Relaxed structures: R-3m RbNdO2(10-14) on F-43m GaAs(110)

3 cells of RbNdO2(10-14) on 4 of GaAs(110), with [20-2-1] along [1-10]; the film is strained by +3.6% and +3.1% in the plane and −2.2% along its normal. The learned potential PET-MAD placed the film on the substrate, for up to three pairs of terminations. DFT then relaxed up to 6 Å on each side of the interface, with the rest of the substrate held and the rest of the film rigid, and the same atoms of each slab alone.

The interface (48 As, 48 Ga, 21 Nd, 42 O and 21 Rb atoms), relaxed in r2SCAN+rVV10:
180
Lattice="7.9899 0 0 0 11.2994 0 0 0 56" pbc="T T F"
As 3.987 1.229 7.317
As 7.982 1.229 7.317
As 3.987 6.878 7.317
As 7.982 6.878 7.317
Ga 1.99 2.421 7.987
Ga 5.985 2.421 7.987
Ga 1.99 8.071 7.987
Ga 5.985 8.071 7.987
Ga 3.994 0.015 9.471
Ga 7.989 0.015 9.471
Ga 3.994 5.665 9.471
Ga 7.989 5.665 9.471
As 1.995 4.246 9.571
As 5.99 4.246 9.571
As 1.995 9.896 9.571
As 5.99 9.896 9.571
As 3.994 1.387 11.537
As 7.989 1.387 11.537
As 3.994 7.037 11.537
As 7.989 7.037 11.537
Ga 1.997 2.811 11.568
Ga 5.992 2.811 11.568
Ga 1.997 8.46 11.568
Ga 5.992 8.46 11.568
Ga 0 0 13.55
Ga 3.995 0 13.55
As 1.998 4.237 13.55
As 5.992 4.237 13.55
Ga 0 5.65 13.55
Ga 3.995 5.65 13.55
As 1.998 9.887 13.55
As 5.992 9.887 13.55
As 0 1.412 15.548
As 3.995 1.412 15.548
Ga 1.998 2.825 15.548
Ga 5.992 2.825 15.548
As 0 7.062 15.548
As 3.995 7.062 15.548
Ga 1.998 8.475 15.548
Ga 5.992 8.475 15.548
Ga 0 0 17.545
Ga 3.995 0 17.545
As 1.998 4.237 17.545
As 5.992 4.237 17.545
Ga 0 5.65 17.545
Ga 3.995 5.65 17.545
As 1.998 9.887 17.545
As 5.992 9.887 17.545
As 0 1.412 19.543
As 3.995 1.412 19.543
Ga 1.998 2.825 19.543
Ga 5.992 2.825 19.543
As 0 7.062 19.543
As 3.995 7.062 19.543
Ga 1.998 8.475 19.543
Ga 5.992 8.475 19.543
Ga 0 0 21.54
Ga 3.995 0 21.54
As 1.998 4.237 21.54
As 5.992 4.237 21.54
Ga 0 5.65 21.54
Ga 3.995 5.65 21.54
As 1.998 9.887 21.54
As 5.992 9.887 21.54
As 0 1.412 23.537
As 3.995 1.412 23.537
Ga 1.998 2.825 23.537
Ga 5.992 2.825 23.537
As 0 7.062 23.537
As 3.995 7.062 23.537
Ga 1.998 8.475 23.537
Ga 5.992 8.475 23.537
Ga 0.002 0.006 25.537
As 5.979 4.201 25.548
Ga 3.988 5.622 25.498
Ga 7.979 5.617 25.499
As 2.008 9.901 25.531
As 5.978 9.91 25.521
Ga 3.988 0.051 25.615
As 1.993 4.207 25.556
As 7.983 7.113 27.442
As 3.991 7.088 27.471
Ga 2.004 8.507 27.542
Ga 5.969 8.528 27.534
As 7.989 1.443 27.56
Ga 2.056 2.806 27.591
Ga 5.93 2.787 27.571
As 3.982 1.323 27.752
Ga 0.02 5.3 28.991
Ga 3.998 5.3 29.065
Ga 7.937 10.878 29.111
As 1.932 9.679 29.644
As 5.933 9.696 29.643
As 1.993 4.117 29.735
As 6.015 4.122 29.657
Ga 3.924 11.128 29.901
O 3.834 0.376 31.65
Rb 6.4 1.99 32.329
Rb 6.444 5.796 32.586
Nd 2.335 2.088 32.689
Nd 2.336 9.319 32.737
Rb 6.567 9.386 32.739
O 3.855 3.839 32.802
Nd 2.472 5.688 32.837
O 3.86 7.584 32.753
O 0.892 0.062 32.965
O 0.795 3.841 32.981
O 0.831 7.627 32.993
O 2.251 1.936 35.009
O 2.207 5.71 35.112
O 2.261 9.491 35.053
Nd 0.676 0.078 35.272
Rb 4.725 0.085 35.287
Nd 0.61 3.822 35.303
Rb 4.67 3.807 35.342
Nd 0.652 7.584 35.35
Rb 4.659 7.566 35.354
O 7.07 1.932 35.525
O 7.09 5.729 35.532
O 7.088 9.484 35.536
O 0.521 0.113 37.709
O 0.521 3.879 37.709
O 0.521 7.646 37.709
Rb 2.905 1.913 37.926
Nd 6.904 1.92 37.922
Rb 2.905 5.679 37.926
Nd 6.904 5.686 37.922
Rb 2.905 9.446 37.926
Nd 6.904 9.453 37.922
O 5.289 3.723 38.137
O 5.289 7.489 38.137
O 5.289 11.256 38.137
O 6.756 1.996 40.297
O 6.756 5.763 40.297
O 6.756 9.529 40.297
Rb 1.149 0.03 40.513
Nd 5.149 0.036 40.51
Rb 1.149 3.796 40.513
Nd 5.149 3.803 40.51
Rb 1.149 7.563 40.513
Nd 5.149 7.569 40.51
O 3.533 1.84 40.724
O 3.533 5.606 40.724
O 3.533 9.373 40.724
O 5 0.113 42.885
O 5 3.879 42.885
O 5 7.646 42.885
Nd 3.394 1.92 43.097
Rb 7.384 1.913 43.101
Nd 3.394 5.686 43.097
Rb 7.384 5.679 43.101
Rb 7.384 9.446 43.101
Nd 3.394 9.453 43.097
O 1.778 3.723 43.312
O 1.778 7.489 43.312
O 1.778 11.256 43.312
O 3.179 1.892 45.548
O 3.179 5.658 45.548
O 3.179 9.425 45.548
Rb 5.522 0.009 45.727
Rb 5.522 3.776 45.727
Rb 5.522 7.542 45.727
Nd 1.607 0.008 45.783
Nd 1.607 3.775 45.783
Nd 1.607 7.541 45.783
O 7.961 1.887 45.984
O 7.961 5.654 45.984
O 7.961 9.42 45.984
O 1.343 0.008 48.133
O 1.343 3.775 48.133
O 1.343 7.541 48.133
Nd 7.655 1.887 48.293
Nd 7.655 5.653 48.293
Nd 7.655 9.419 48.293
O 6.211 0.011 48.403
O 6.211 3.778 48.403
O 6.211 7.544 48.403
Rb 3.719 1.895 48.577
Rb 3.719 5.662 48.577
Rb 3.719 9.428 48.577

The strained slab of R-3m RbNdO2(10-14) alone (21 Nd, 42 O and 21 Rb atoms), relaxed in r2SCAN+rVV10:
84
Lattice="7.9899 0 0 0 11.2994 0 0 0 30.24" pbc="T T F"
Rb 6.406 1.956 7.148
Rb 6.409 5.726 7.149
Rb 6.418 9.488 7.147
O 3.847 0.076 7.319
O 3.846 3.841 7.319
O 3.847 7.607 7.32
Nd 2.424 1.958 7.474
Nd 2.425 5.724 7.474
Nd 2.428 9.492 7.475
O 0.774 0.076 7.569
O 0.774 3.844 7.569
O 0.774 7.611 7.569
O 2.155 1.959 9.716
O 2.156 5.725 9.717
O 2.157 9.492 9.717
Nd 0.541 0.073 9.904
Rb 4.621 0.071 9.948
Nd 0.54 3.84 9.904
Rb 4.619 3.833 9.948
Nd 0.542 7.606 9.905
Rb 4.62 7.602 9.948
O 6.996 1.958 10.123
O 6.996 5.726 10.123
O 6.997 9.492 10.123
O 0.42 0.122 12.316
O 0.42 3.888 12.316
O 0.42 7.654 12.316
Rb 2.803 1.922 12.532
Nd 6.803 1.928 12.529
Rb 2.803 5.688 12.532
Nd 6.803 5.695 12.529
Rb 2.803 9.455 12.532
Nd 6.803 9.461 12.529
O 5.187 3.731 12.743
O 5.187 7.498 12.743
O 5.187 11.264 12.743
O 6.654 2.005 14.904
O 6.654 5.771 14.904
O 6.654 9.538 14.904
Rb 1.048 0.038 15.12
Nd 5.047 0.045 15.117
Rb 1.048 3.805 15.12
Nd 5.047 3.812 15.117
Rb 1.048 7.571 15.12
Nd 5.047 7.578 15.117
O 3.432 1.848 15.331
O 3.432 5.615 15.331
O 3.432 9.381 15.331
O 4.899 0.122 17.491
O 4.899 3.888 17.491
O 4.899 7.654 17.491
Nd 3.292 1.928 17.704
Rb 7.282 1.922 17.708
Nd 3.292 5.695 17.704
Rb 7.282 5.688 17.708
Nd 3.292 9.461 17.704
Rb 7.282 9.455 17.708
O 1.677 3.731 17.919
O 1.677 7.498 17.919
O 1.677 11.264 17.919
O 3.077 1.901 20.155
O 3.077 5.667 20.155
O 3.077 9.434 20.155
Rb 5.421 0.018 20.334
Rb 5.421 3.784 20.334
Rb 5.421 7.551 20.334
Nd 1.505 0.017 20.39
Nd 1.505 3.784 20.39
Nd 1.505 7.55 20.39
O 7.86 1.896 20.591
O 7.86 5.662 20.591
O 7.86 9.429 20.591
O 1.242 0.017 22.74
O 1.242 3.784 22.74
O 1.242 7.55 22.74
Nd 7.554 1.895 22.9
Nd 7.554 5.662 22.9
Nd 7.554 9.428 22.9
O 6.11 0.02 23.01
O 6.11 3.786 23.01
O 6.11 7.553 23.01
Rb 3.618 1.904 23.184
Rb 3.618 5.67 23.184
Rb 3.618 9.437 23.184
